Relaxed structures from a DFT study of S substituting for Al at the coincidence interface of IrAl(110) with Ta-terminated WC-type TaN(0001)

They can include metastable forms and reference structures, such as a clean host or a free molecule. Learned potentials proposed many of the starting structures, and made any amorphous part.

A periodic cell (Al53Ir54N48STa64), relaxed in r2SCAN with the first 50 atoms held:
220
Lattice="8.9807 4.2335 0 -8.9807 8.4671 0 -0.5475 1.3397 24.128" pbc="T T T"
Ir -3.8 4.729 0.184
Ir -0.781 4.679 0.174
Ir 2.305 4.663 0.249
Al 0.721 6.828 0.224
Al 3.76 6.801 0.234
Al -5.242 6.853 0.241
Al -2.272 6.851 0.223
Ir -0.743 9.007 0.238
Ir 2.211 8.989 0.209
Al -2.178 2.548 0.258
Al 0.869 2.566 0.292
Al 3.873 2.607 0.28
Ir 5.349 4.683 0.311
Ir 8.356 4.711 0.299
Ir -6.637 8.971 0.268
Ir -3.69 8.994 0.253
Al -2.155 11.092 0.263
Al 0.787 11.089 0.253
N 6.431 4.882 20.532
N 3.621 5.139 20.525
N 0.834 5.423 20.512
N -1.95 5.707 20.502
N -4.744 5.977 20.511
N 5.324 7.54 20.527
N 2.542 7.819 20.501
N -0.244 8.087 20.492
N -3.048 8.346 20.498
N -5.87 8.606 20.514
N 1.433 10.465 20.53
N -1.383 10.711 20.544
N 0.279 13.097 20.529
N 1.943 2.751 20.558
N -0.867 3.027 20.556
N -4.211 10.957 20.553
Ta -1.684 7.385 21.946
Ta 0.398 1.987 22.042
Ta 4.907 4.146 22.007
Ta 2.093 4.402 21.99
Ta -0.686 4.708 21.983
Ta -3.432 4.993 21.979
Ta 6.559 6.486 22.028
Ta 3.816 6.78 21.996
Ta 1.089 7.094 21.966
Ta -4.498 7.653 21.966
Ta -7.346 7.911 21.991
Ta 2.78 9.493 21.986
Ta -0.026 9.739 22.005
Ta -2.857 9.975 22.02
Ta -5.717 10.211 22.03
Ta -1.227 12.38 22.002
Al -2.228 4.701 2.299
Al 0.776 4.705 2.305
Al 0.774 8.948 2.347
Al 3.758 8.939 2.319
Ir -0.697 2.587 2.402
Ir 2.308 2.585 2.432
Al 3.788 4.711 2.353
Al 6.798 4.714 2.395
Ir -6.697 6.845 2.416
Ir -3.715 6.838 2.384
Ir -0.73 6.826 2.362
Ir 2.265 6.825 2.36
Ir 5.273 6.826 2.378
Al -8.169 8.95 2.41
Al -5.182 8.954 2.399
Al -2.203 8.954 2.376
Ir -0.698 11.073 2.448
Ir -3.68 11.059 2.453
Al -2.204 2.601 4.485
Al 0.795 2.602 4.51
Al 3.788 2.602 4.529
Ir -3.704 4.713 4.46
Ir -0.71 4.714 4.467
Ir 2.282 4.721 4.482
Ir 5.278 4.724 4.508
Ir 8.275 4.721 4.534
Al -5.203 6.831 4.496
Al -2.208 6.83 4.474
Al 0.782 6.831 4.465
Al 3.777 6.833 4.466
Ir -3.7 8.946 4.524
Ir -0.713 8.946 4.505
Ir 2.28 8.944 4.472
Ir -6.692 8.951 4.536
Al -2.207 11.068 4.537
Al 0.786 11.067 4.523
Ir -0.71 2.602 6.611
Ir 2.282 2.617 6.626
Al -2.198 4.72 6.578
Al 0.79 4.724 6.591
Al 3.774 4.723 6.612
Al 6.761 4.721 6.632
Ir -6.697 6.82 6.603
Ir -3.699 6.826 6.577
Ir -0.706 6.84 6.576
Ir 2.289 6.847 6.572
Ir 5.28 6.84 6.582
Al -5.209 8.957 6.645
Al -2.219 8.959 6.638
Al 0.791 8.956 6.606
Al 3.788 8.956 6.582
Ir -3.717 11.085 6.636
Ir -0.72 11.071 6.637
Al -8.194 8.951 6.655
Al -2.21 2.619 8.742
Ir -3.686 4.723 8.655
Ir -0.7 4.743 8.671
Ir 5.251 4.737 8.719
Ir 8.221 4.725 8.748
Ir 2.285 4.753 8.685
Al -2.184 6.849 8.716
Al -5.165 6.878 8.716
Al 0.813 6.851 8.705
Al 3.797 6.853 8.716
Ir -6.759 8.949 8.7
Ir 2.308 8.95 8.684
Ir -3.692 8.96 8.689
Ir -0.692 8.951 8.706
Al 0.775 2.608 8.775
Al -2.255 11.065 8.825
Al 0.745 11.073 8.772
Al 3.743 2.556 8.857
Ir -6.669 6.768 10.731
Al -2.16 4.788 10.846
Ir -3.611 6.8 10.784
Ir -0.625 6.884 10.834
Al -2.231 8.947 10.821
Al 0.853 8.945 10.816
Al 3.878 8.972 10.838
Ir -0.768 2.703 10.889
Ir 2.147 2.784 10.917
Al 6.685 4.748 10.893
Al 0.773 4.799 10.86
Al 3.741 4.787 10.873
Ir 2.345 6.895 10.854
Ir 5.287 6.909 10.869
Al -8.317 8.996 10.866
Ir -0.789 11.045 10.934
Ir -3.802 11.157 10.969
S -5.598 8.602 11.554
Ta 0.533 2.066 13.244
Ta -0.671 4.703 13.25
Ta -3.509 4.933 13.243
Ta 6.681 6.529 13.232
Ta 3.824 6.765 13.224
Ta 0.964 7.009 13.211
Ta -1.845 7.275 13.219
Ta -5.641 10.3 13.233
Ta 5.037 4.212 13.285
Ta 2.191 4.468 13.257
Ta -4.536 7.536 13.334
Ta -7.351 7.86 13.296
Ta 2.637 9.421 13.26
Ta -0.118 9.732 13.263
Ta -2.866 10.024 13.28
Ta -1.13 12.404 13.296
N 1.998 2.787 14.712
N -0.821 3.029 14.704
N 3.669 5.159 14.742
N 0.84 5.415 14.726
N -1.982 5.666 14.725
N -4.793 5.91 14.747
N 5.329 7.51 14.701
N 2.504 7.772 14.694
N -0.303 8.047 14.699
N -3.081 8.333 14.748
N -5.874 8.599 14.734
N 1.396 10.437 14.745
N -1.384 10.731 14.745
N -4.181 10.999 14.733
N 6.489 4.901 14.754
N -8.662 8.872 14.756
Ta 0.485 2.065 16.173
Ta 4.973 4.184 16.184
Ta 2.162 4.443 16.168
Ta -0.65 4.701 16.158
Ta -3.46 4.96 16.162
Ta 6.654 6.558 16.168
Ta 3.84 6.819 16.16
Ta 1.028 7.082 16.151
Ta -1.775 7.347 16.161
Ta -4.577 7.614 16.186
Ta -7.377 7.885 16.185
Ta 2.712 9.459 16.168
Ta -0.089 9.731 16.173
Ta -2.889 10.003 16.18
Ta -5.691 10.27 16.173
Ta -1.198 12.387 16.191
N 1.97 2.772 17.633
N -0.839 3.034 17.629
N 6.461 4.89 17.641
N 3.65 5.151 17.632
N 0.843 5.413 17.618
N -1.961 5.677 17.614
N -4.766 5.944 17.621
N 5.334 7.53 17.622
N 2.53 7.796 17.614
N -0.273 8.064 17.611
N -3.077 8.333 17.623
N -5.885 8.599 17.631
N -8.691 8.863 17.641
N 1.411 10.447 17.626
N -1.395 10.714 17.634
N -4.203 10.977 17.637
Ta 0.467 2.061 19.096
Ta 4.956 4.175 19.097
Ta 2.149 4.437 19.084
Ta -0.653 4.704 19.076
Ta -3.453 4.973 19.073
Ta 6.64 6.558 19.09
Ta 3.838 6.824 19.076
Ta 1.04 7.092 19.063
Ta -1.759 7.36 19.061
Ta -4.566 7.626 19.076
Ta -7.379 7.889 19.09
Ta 2.727 9.477 19.076
Ta -0.077 9.743 19.081
Ta -2.887 10.005 19.09
Ta -5.701 10.266 19.093
Ta -1.212 12.383 19.099

A periodic cell (Al53Ir54N48STa64), relaxed in r2SCAN with the first 50 atoms held:
220
Lattice="8.9807 4.2335 0 -8.9807 8.4671 0 -0.5475 1.3397 24.128" pbc="T T T"
Ir -3.8 4.729 0.184
Ir -0.781 4.679 0.174
Ir 2.305 4.663 0.249
Al 0.721 6.828 0.224
Al 3.76 6.801 0.234
Al -5.242 6.853 0.241
Al -2.272 6.851 0.223
Ir -0.743 9.007 0.238
Ir 2.211 8.989 0.209
Al -2.178 2.548 0.258
Al 0.869 2.566 0.292
Al 3.873 2.607 0.28
Ir 5.349 4.683 0.311
Ir 8.356 4.711 0.299
Ir -6.637 8.971 0.268
Ir -3.69 8.994 0.253
Al -2.155 11.092 0.263
Al 0.787 11.089 0.253
N 6.431 4.882 20.532
N 3.621 5.139 20.525
N 0.834 5.423 20.512
N -1.95 5.707 20.502
N -4.744 5.977 20.511
N 5.324 7.54 20.527
N 2.542 7.819 20.501
N -0.244 8.087 20.492
N -3.048 8.346 20.498
N -5.87 8.606 20.514
N 1.433 10.465 20.53
N -1.383 10.711 20.544
N 0.279 13.097 20.529
N 1.943 2.751 20.558
N -0.867 3.027 20.556
N -4.211 10.957 20.553
Ta -1.684 7.385 21.946
Ta 0.398 1.987 22.042
Ta 4.907 4.146 22.007
Ta 2.093 4.402 21.99
Ta -0.686 4.708 21.983
Ta -3.432 4.993 21.979
Ta 6.559 6.486 22.028
Ta 3.816 6.78 21.996
Ta 1.089 7.094 21.966
Ta -4.498 7.653 21.966
Ta -7.346 7.911 21.991
Ta 2.78 9.493 21.986
Ta -0.026 9.739 22.005
Ta -2.857 9.975 22.02
Ta -5.717 10.211 22.03
Ta -1.227 12.38 22.002
Al -2.235 4.683 2.294
Al 0.773 4.687 2.3
Al 0.767 8.931 2.349
Al 3.75 8.922 2.317
Ir -0.701 2.566 2.397
Ir 2.305 2.563 2.43
Al 3.785 4.692 2.351
Al 6.793 4.694 2.392
Ir -6.701 6.825 2.422
Ir -3.72 6.82 2.388
Ir -0.735 6.808 2.363
Ir 2.259 6.808 2.365
Ir 5.267 6.806 2.377
Al -8.173 8.929 2.408
Al -5.184 8.933 2.401
Al -2.207 8.935 2.377
Ir -0.703 11.056 2.447
Ir -3.684 11.042 2.453
Ir -0.719 4.673 4.449
Al -2.215 2.568 4.479
Al 0.785 2.566 4.5
Al 3.782 2.565 4.525
Ir -3.718 4.676 4.453
Ir 2.276 4.683 4.479
Ir 5.271 4.69 4.511
Ir 8.261 4.689 4.532
Al -5.209 6.801 4.514
Al -2.222 6.8 4.482
Al 0.767 6.799 4.472
Al 3.77 6.8 4.463
Ir -6.704 8.914 4.538
Ir -3.708 8.92 4.526
Ir -0.723 8.92 4.504
Ir 2.268 8.918 4.483
Al -2.211 11.03 4.538
Al 0.772 11.033 4.525
Al -2.215 4.697 6.529
Ir -0.69 6.792 6.545
Ir -0.721 2.558 6.607
Ir 2.266 2.554 6.626
Al 0.783 4.677 6.57
Al 3.766 4.672 6.605
Al 6.752 4.671 6.632
Ir -6.74 6.788 6.632
Ir -3.749 6.791 6.571
Ir 2.293 6.794 6.571
Ir 5.271 6.796 6.589
Al -8.223 8.902 6.645
Al -5.223 8.903 6.647
Al 0.768 8.909 6.617
Al 3.768 8.914 6.576
Ir -3.723 11.027 6.638
Ir -0.742 11.023 6.645
Al -2.228 8.873 6.668
Ir -3.691 4.67 8.649
Ir -0.722 4.682 8.64
Al -2.224 2.538 8.736
Ir 2.259 4.677 8.687
Ir 5.239 4.674 8.721
Ir 8.223 4.662 8.75
Al -5.254 6.808 8.735
Al 0.815 6.809 8.675
Al 3.779 6.783 8.712
Ir -0.703 8.919 8.742
Ir 2.301 8.888 8.694
Al 0.756 2.549 8.76
Al 3.739 2.535 8.788
Ir -6.765 8.896 8.756
Ir -3.774 8.932 8.755
Al -2.256 11.002 8.816
Al 0.736 10.994 8.821
S -2.19 6.508 9.069
Ir -3.711 6.702 10.784
Ir -0.667 6.757 10.804
Ir 2.318 6.79 10.844
Al 0.833 8.859 10.842
Al 3.826 8.866 10.837
Ir -0.756 2.591 10.876
Ir 2.19 2.593 10.903
Al -2.176 4.608 10.935
Al 0.78 4.675 10.877
Al 3.713 4.679 10.879
Al 6.682 4.679 10.896
Ir -6.727 6.727 10.902
Ir 5.268 6.803 10.865
Al -8.292 8.898 10.899
Al -5.282 8.881 10.891
Al -2.244 8.892 10.867
Ir -3.832 11.046 10.944
Ir -0.823 11.006 10.966
Ta 0.54 2.072 13.246
Ta -3.517 4.95 13.249
Ta 6.679 6.538 13.235
Ta 3.816 6.776 13.22
Ta 0.971 7.027 13.222
Ta -1.817 7.312 13.231
Ta 5.044 4.229 13.284
Ta 2.19 4.477 13.263
Ta -0.665 4.709 13.252
Ta -4.557 7.615 13.265
Ta -7.303 7.918 13.293
Ta 2.673 9.455 13.263
Ta -0.091 9.766 13.267
Ta -2.841 10.035 13.273
Ta -5.626 10.298 13.261
Ta -1.112 12.432 13.307
N 2 2.798 14.72
N -0.822 3.043 14.71
N 3.671 5.174 14.739
N 0.84 5.429 14.728
N -1.981 5.685 14.718
N -4.784 5.955 14.728
N 5.332 7.526 14.7
N 2.512 7.794 14.695
N -0.288 8.073 14.706
N -3.072 8.353 14.729
N 1.415 10.473 14.739
N -1.373 10.751 14.747
N -4.171 11.017 14.735
N 6.498 4.919 14.755
N -5.858 8.63 14.752
N -8.652 8.895 14.761
Ta 0.488 2.081 16.178
Ta 4.979 4.197 16.183
Ta 2.165 4.457 16.169
Ta -0.649 4.716 16.159
Ta -3.457 4.978 16.157
Ta 6.657 6.574 16.171
Ta 3.844 6.833 16.16
Ta 1.034 7.098 16.155
Ta -1.769 7.364 16.157
Ta -4.569 7.633 16.172
Ta -7.369 7.903 16.188
Ta 2.72 9.479 16.166
Ta -0.08 9.749 16.173
Ta -2.881 10.019 16.178
Ta -5.684 10.286 16.18
Ta -1.191 12.402 16.194
N 1.973 2.783 17.636
N -0.837 3.045 17.631
N 6.464 4.9 17.642
N 3.653 5.16 17.631
N 0.845 5.424 17.618
N -1.959 5.689 17.612
N -4.761 5.957 17.616
N 5.337 7.541 17.622
N 2.534 7.808 17.613
N -0.269 8.076 17.611
N -3.073 8.343 17.618
N -5.878 8.609 17.632
N -8.686 8.873 17.643
N 1.416 10.46 17.626
N -1.389 10.724 17.635
N -4.197 10.988 17.638
Ta 0.468 2.067 19.098
Ta 4.958 4.18 19.097
Ta 2.15 4.443 19.085
Ta -0.652 4.71 19.076
Ta -3.452 4.98 19.072
Ta 6.641 6.564 19.091
Ta 3.84 6.83 19.076
Ta 1.042 7.098 19.064
Ta -1.758 7.366 19.059
Ta -4.563 7.631 19.073
Ta -7.376 7.895 19.091
Ta 2.729 9.483 19.075
Ta -0.074 9.749 19.081
Ta -2.884 10.01 19.089
Ta -5.698 10.271 19.095
Ta -1.21 12.388 19.099

A periodic cell (Al53Ir54N48STa64), relaxed in r2SCAN with the first 50 atoms held:
220
Lattice="8.9807 4.2335 0 -8.9807 8.4671 0 -0.5475 1.3397 24.128" pbc="T T T"
Ir -3.8 4.729 0.184
Ir -0.781 4.679 0.174
Ir 2.305 4.663 0.249
Al 0.721 6.828 0.224
Al 3.76 6.801 0.234
Al -5.242 6.853 0.241
Al -2.272 6.851 0.223
Ir -0.743 9.007 0.238
Ir 2.211 8.989 0.209
Al -2.178 2.548 0.258
Al 0.869 2.566 0.292
Al 3.873 2.607 0.28
Ir 5.349 4.683 0.311
Ir 8.356 4.711 0.299
Ir -6.637 8.971 0.268
Ir -3.69 8.994 0.253
Al -2.155 11.092 0.263
Al 0.787 11.089 0.253
N 6.431 4.882 20.532
N 3.621 5.139 20.525
N 0.834 5.423 20.512
N -1.95 5.707 20.502
N -4.744 5.977 20.511
N 5.324 7.54 20.527
N 2.542 7.819 20.501
N -0.244 8.087 20.492
N -3.048 8.346 20.498
N -5.87 8.606 20.514
N 1.433 10.465 20.53
N -1.383 10.711 20.544
N 0.279 13.097 20.529
N 1.943 2.751 20.558
N -0.867 3.027 20.556
N -4.211 10.957 20.553
Ta -1.684 7.385 21.946
Ta 0.398 1.987 22.042
Ta 4.907 4.146 22.007
Ta 2.093 4.402 21.99
Ta -0.686 4.708 21.983
Ta -3.432 4.993 21.979
Ta 6.559 6.486 22.028
Ta 3.816 6.78 21.996
Ta 1.089 7.094 21.966
Ta -4.498 7.653 21.966
Ta -7.346 7.911 21.991
Ta 2.78 9.493 21.986
Ta -0.026 9.739 22.005
Ta -2.857 9.975 22.02
Ta -5.717 10.211 22.03
Ta -1.227 12.38 22.002
Al -2.236 4.684 2.302
Al 0.768 4.688 2.308
Al 0.769 8.928 2.349
Al 3.753 8.921 2.323
Ir -0.705 2.57 2.404
Ir 2.299 2.564 2.432
Al 3.781 4.691 2.355
Al 6.791 4.694 2.393
Ir -6.703 6.824 2.419
Ir -3.722 6.819 2.388
Ir -0.736 6.807 2.365
Ir 2.26 6.808 2.366
Ir 5.266 6.807 2.384
Al -8.177 8.93 2.408
Al -5.189 8.933 2.399
Al -2.21 8.933 2.374
Ir -0.704 11.053 2.445
Ir -3.688 11.037 2.45
Al -2.217 2.57 4.487
Al 0.775 2.571 4.51
Al 3.773 2.565 4.526
Ir -3.718 4.687 4.473
Ir -0.727 4.685 4.473
Ir 2.268 4.681 4.484
Ir 5.267 4.678 4.508
Ir 8.26 4.685 4.53
Al -5.216 6.8 4.507
Al -2.227 6.799 4.484
Al 0.767 6.797 4.471
Al 3.77 6.798 4.47
Ir -6.71 8.916 4.535
Ir -3.716 8.913 4.524
Ir -0.726 8.914 4.5
Ir 2.269 8.917 4.485
Al -2.216 11.03 4.531
Al 0.77 11.032 4.52
Ir -0.733 2.556 6.61
Ir 2.259 2.559 6.627
Al -2.218 4.679 6.598
Al 0.76 4.679 6.602
Al 3.766 4.674 6.601
Al 6.75 4.676 6.63
Ir -6.735 6.791 6.621
Ir -3.729 6.8 6.602
Ir -0.734 6.805 6.58
Ir 2.276 6.791 6.566
Ir 5.271 6.782 6.579
Al -8.227 8.91 6.645
Al -5.234 8.905 6.647
Al -2.238 8.903 6.641
Al 0.758 8.906 6.601
Al 3.779 8.908 6.591
Ir -3.728 11.014 6.641
Ir -0.74 11.018 6.638
Ir -3.735 4.673 8.641
Ir -0.691 4.701 8.659
Ir 2.289 4.682 8.682
Ir 5.255 4.677 8.706
Ir 8.211 4.675 8.732
Al -5.288 6.782 8.74
Al 0.811 6.786 8.675
Al 3.801 6.79 8.717
Ir -6.766 8.907 8.749
Ir -0.748 8.887 8.719
Ir 2.259 8.889 8.661
Al 3.739 2.546 8.787
Al -2.223 2.619 8.798
Al 0.736 2.567 8.778
Al -2.238 6.758 8.776
Ir -3.761 8.882 8.75
Al -2.267 10.998 8.807
Al 0.714 11.016 8.802
Al 3.816 8.837 10.748
Al 0.801 4.638 10.809
Ir -3.961 6.766 10.838
Ir -0.435 6.808 10.84
Ir 2.362 6.804 10.841
Al 0.863 8.898 10.795
Ir -0.757 2.584 10.929
Ir 2.213 2.6 10.906
Al 3.744 4.702 10.867
Al 6.678 4.683 10.879
Ir 5.272 6.784 10.904
Al -2.241 8.834 10.857
Al -8.336 8.934 10.892
Al -5.325 8.907 10.899
Ir -3.827 11.037 10.931
Ir -0.855 10.992 10.947
Ir 2.132 10.998 10.91
S -2.144 5.485 11.459
Ta 0.541 2.08 13.249
Ta -0.649 4.691 13.242
Ta 6.682 6.524 13.238
Ta 3.821 6.775 13.218
Ta 0.987 7.042 13.228
Ta -1.821 7.341 13.248
Ta 2.689 9.464 13.23
Ta -0.086 9.759 13.246
Ta 5.046 4.227 13.277
Ta 2.193 4.477 13.256
Ta -3.523 4.921 13.254
Ta -4.566 7.639 13.285
Ta -7.306 7.933 13.29
Ta -2.842 10.035 13.265
Ta -5.628 10.309 13.272
Ta -1.109 12.431 13.295
N 2.004 2.801 14.728
N -0.816 3.044 14.714
N 3.672 5.174 14.736
N 0.841 5.428 14.724
N -1.978 5.68 14.714
N -4.778 5.952 14.724
N 5.336 7.52 14.71
N 2.518 7.798 14.69
N -0.285 8.075 14.706
N -3.074 8.358 14.74
N 1.42 10.471 14.72
N -1.367 10.75 14.732
N -4.166 11.016 14.736
N 6.499 4.914 14.756
N -5.858 8.633 14.76
N -8.651 8.897 14.76
Ta 0.491 2.081 16.18
Ta 4.981 4.197 16.181
Ta 2.167 4.458 16.168
Ta -0.647 4.716 16.158
Ta -3.455 4.978 16.159
Ta 6.659 6.572 16.172
Ta 3.845 6.834 16.159
Ta 1.035 7.098 16.152
Ta -1.767 7.364 16.16
Ta -4.566 7.633 16.178
Ta -7.366 7.902 16.185
Ta 2.722 9.478 16.156
Ta -0.077 9.749 16.165
Ta -2.876 10.02 16.178
Ta -5.681 10.287 16.184
Ta -1.189 12.401 16.189
N 1.974 2.784 17.637
N -0.836 3.045 17.631
N 6.466 4.899 17.64
N 3.655 5.161 17.63
N 0.847 5.425 17.618
N -1.957 5.689 17.611
N -4.761 5.956 17.615
N 5.338 7.541 17.622
N 2.534 7.809 17.611
N -0.267 8.078 17.61
N -3.071 8.344 17.621
N -5.877 8.609 17.633
N -8.685 8.872 17.642
N 1.418 10.458 17.621
N -1.386 10.725 17.632
N -4.195 10.988 17.638
Ta 0.469 2.067 19.098
Ta 4.959 4.18 19.096
Ta 2.151 4.444 19.085
Ta -0.651 4.711 19.075
Ta -3.451 4.98 19.072
Ta 6.642 6.564 19.091
Ta 3.84 6.83 19.075
Ta 1.043 7.099 19.062
Ta -1.756 7.366 19.06
Ta -4.563 7.631 19.074
Ta -7.375 7.895 19.09
Ta 2.73 9.483 19.072
Ta -0.073 9.749 19.079
Ta -2.882 10.011 19.088
Ta -5.697 10.271 19.096
Ta -1.209 12.388 19.098

A periodic cell (Al53Ir54N48STa64), relaxed in r2SCAN with the first 50 atoms held:
220
Lattice="8.9807 4.2335 0 -8.9807 8.4671 0 -0.5475 1.3397 24.128" pbc="T T T"
Ir -3.8 4.729 0.184
Ir -0.781 4.679 0.174
Ir 2.305 4.663 0.249
Al 0.721 6.828 0.224
Al 3.76 6.801 0.234
Al -5.242 6.853 0.241
Al -2.272 6.851 0.223
Ir -0.743 9.007 0.238
Ir 2.211 8.989 0.209
Al -2.178 2.548 0.258
Al 0.869 2.566 0.292
Al 3.873 2.607 0.28
Ir 5.349 4.683 0.311
Ir 8.356 4.711 0.299
Ir -6.637 8.971 0.268
Ir -3.69 8.994 0.253
Al -2.155 11.092 0.263
Al 0.787 11.089 0.253
N 6.431 4.882 20.532
N 3.621 5.139 20.525
N 0.834 5.423 20.512
N -1.95 5.707 20.502
N -4.744 5.977 20.511
N 5.324 7.54 20.527
N 2.542 7.819 20.501
N -0.244 8.087 20.492
N -3.048 8.346 20.498
N -5.87 8.606 20.514
N 1.433 10.465 20.53
N -1.383 10.711 20.544
N 0.279 13.097 20.529
N 1.943 2.751 20.558
N -0.867 3.027 20.556
N -4.211 10.957 20.553
Ta -1.684 7.385 21.946
Ta 0.398 1.987 22.042
Ta 4.907 4.146 22.007
Ta 2.093 4.402 21.99
Ta -0.686 4.708 21.983
Ta -3.432 4.993 21.979
Ta 6.559 6.486 22.028
Ta 3.816 6.78 21.996
Ta 1.089 7.094 21.966
Ta -4.498 7.653 21.966
Ta -7.346 7.911 21.991
Ta 2.78 9.493 21.986
Ta -0.026 9.739 22.005
Ta -2.857 9.975 22.02
Ta -5.717 10.211 22.03
Ta -1.227 12.38 22.002
Al -2.224 4.693 2.3
Al 0.781 4.698 2.304
Al 0.781 8.938 2.348
Al 3.764 8.93 2.321
Ir -0.692 2.58 2.402
Ir 2.315 2.574 2.428
Al 3.797 4.701 2.353
Al 6.805 4.703 2.395
Ir -6.689 6.834 2.418
Ir -3.709 6.828 2.389
Ir -0.725 6.818 2.364
Ir 2.272 6.817 2.361
Ir 5.28 6.817 2.383
Al -8.163 8.939 2.408
Al -5.174 8.943 2.398
Al -2.196 8.943 2.377
Ir -0.69 11.06 2.449
Ir -3.671 11.047 2.453
Al -2.192 2.584 4.486
Al 0.804 2.587 4.501
Al 3.802 2.584 4.521
Ir -3.693 4.699 4.471
Ir -0.701 4.706 4.466
Ir 2.294 4.704 4.474
Ir 5.294 4.701 4.513
Ir 8.289 4.703 4.535
Al -5.19 6.814 4.502
Al -2.201 6.814 4.482
Al 0.793 6.814 4.465
Al 3.789 6.815 4.468
Ir -6.678 8.932 4.533
Ir -3.688 8.928 4.53
Ir -0.698 8.925 4.508
Ir 2.294 8.929 4.478
Al -2.186 11.049 4.538
Al 0.801 11.048 4.524
Ir -0.689 2.589 6.599
Ir 2.298 2.594 6.606
Al -2.183 4.696 6.582
Al 0.802 4.699 6.586
Al 3.789 4.7 6.6
Al 6.797 4.695 6.644
Ir -6.68 6.797 6.612
Ir -3.685 6.812 6.603
Ir -0.691 6.817 6.59
Ir 2.301 6.816 6.568
Ir 5.298 6.808 6.585
Al -8.179 8.927 6.643
Al -2.193 8.931 6.637
Al 0.807 8.932 6.612
Al 3.804 8.927 6.589
Ir -3.693 11.049 6.639
Ir -0.692 11.036 6.642
Al -5.193 8.928 6.651
Al -2.184 2.574 8.735
Ir -3.66 4.682 8.665
Ir -0.68 4.696 8.674
Ir 2.295 4.719 8.677
Ir 5.263 4.702 8.72
Ir 8.259 4.692 8.706
Al -2.168 6.81 8.73
Al 0.824 6.815 8.71
Al 3.81 6.819 8.713
Ir -6.667 8.921 8.699
Ir -3.683 8.925 8.738
Ir -0.682 8.924 8.721
Ir 2.319 8.905 8.677
Al 0.837 2.547 8.759
Al 3.761 2.567 8.793
Al -5.168 6.807 8.76
Al -2.228 11.041 8.795
Al 0.843 11.068 8.809
Ir -0.661 2.619 10.833
Ir -3.604 6.779 10.818
Ir -0.617 6.809 10.827
Al 0.874 8.891 10.839
Al 3.897 8.928 10.832
Ir -0.727 10.977 10.841
Ir 2.252 2.697 10.92
Al -2.134 4.698 10.854
Al 0.805 4.743 10.861
Al 3.728 4.719 10.873
Al 6.61 4.69 10.886
Ir -6.585 6.675 10.872
Ir 2.352 6.839 10.852
Ir 5.301 6.848 10.871
Al -5.296 8.904 10.855
Al -2.18 8.889 10.867
Ir -3.796 11.047 10.935
S -8.845 8.899 11.488
Ta -3.506 4.941 13.241
Ta 6.675 6.541 13.246
Ta 3.82 6.775 13.219
Ta 0.959 7.014 13.207
Ta -1.86 7.277 13.217
Ta -4.603 7.575 13.238
Ta -7.324 7.905 13.233
Ta 2.656 9.452 13.249
Ta 0.529 2.113 13.274
Ta 5.027 4.212 13.293
Ta 2.196 4.482 13.265
Ta -0.664 4.697 13.252
Ta -0.14 9.753 13.266
Ta -2.88 10.018 13.275
Ta -5.646 10.296 13.259
Ta -1.201 12.382 13.364
N 1.99 2.797 14.73
N -0.83 3.044 14.731
N 3.661 5.169 14.745
N 0.834 5.425 14.727
N -1.989 5.674 14.717
N -4.797 5.937 14.717
N 5.332 7.516 14.699
N 2.503 7.786 14.686
N -0.307 8.057 14.686
N -3.1 8.334 14.716
N -5.891 8.614 14.728
N -8.68 8.886 14.743
N 1.396 10.462 14.722
N -4.19 11.006 14.745
N 6.474 4.912 14.779
N -1.398 10.717 14.773
Ta 1.025 7.092 16.148
Ta -1.781 7.355 16.15
Ta 0.478 2.073 16.184
Ta 4.966 4.188 16.192
Ta 2.155 4.453 16.174
Ta -0.656 4.71 16.163
Ta -3.467 4.971 16.154
Ta 6.647 6.567 16.178
Ta 3.835 6.828 16.159
Ta -4.585 7.622 16.16
Ta -7.384 7.893 16.171
Ta 2.709 9.471 16.158
Ta -0.09 9.737 16.171
Ta -2.898 10.004 16.183
Ta -5.699 10.275 16.178
Ta -1.205 12.39 16.209
N 1.966 2.777 17.638
N -0.844 3.04 17.635
N 6.455 4.895 17.649
N 3.646 5.157 17.635
N 0.839 5.421 17.619
N -1.967 5.684 17.611
N -4.769 5.952 17.611
N 5.33 7.537 17.623
N 2.526 7.804 17.61
N -0.277 8.07 17.607
N -3.083 8.333 17.614
N -5.889 8.599 17.624
N -8.692 8.866 17.641
N 1.408 10.454 17.621
N -1.398 10.715 17.638
N -4.208 10.98 17.64
Ta 0.464 2.064 19.1
Ta 4.953 4.177 19.1
Ta 2.146 4.441 19.087
Ta -0.655 4.708 19.077
Ta -3.456 4.978 19.071
Ta 6.637 6.562 19.094
Ta 3.836 6.828 19.076
Ta 1.038 7.096 19.062
Ta -1.762 7.363 19.057
Ta -4.569 7.628 19.069
Ta -7.38 7.891 19.087
Ta 2.725 9.481 19.071
Ta -0.078 9.745 19.08
Ta -2.889 10.006 19.09
Ta -5.703 10.267 19.095
Ta -1.214 12.384 19.102
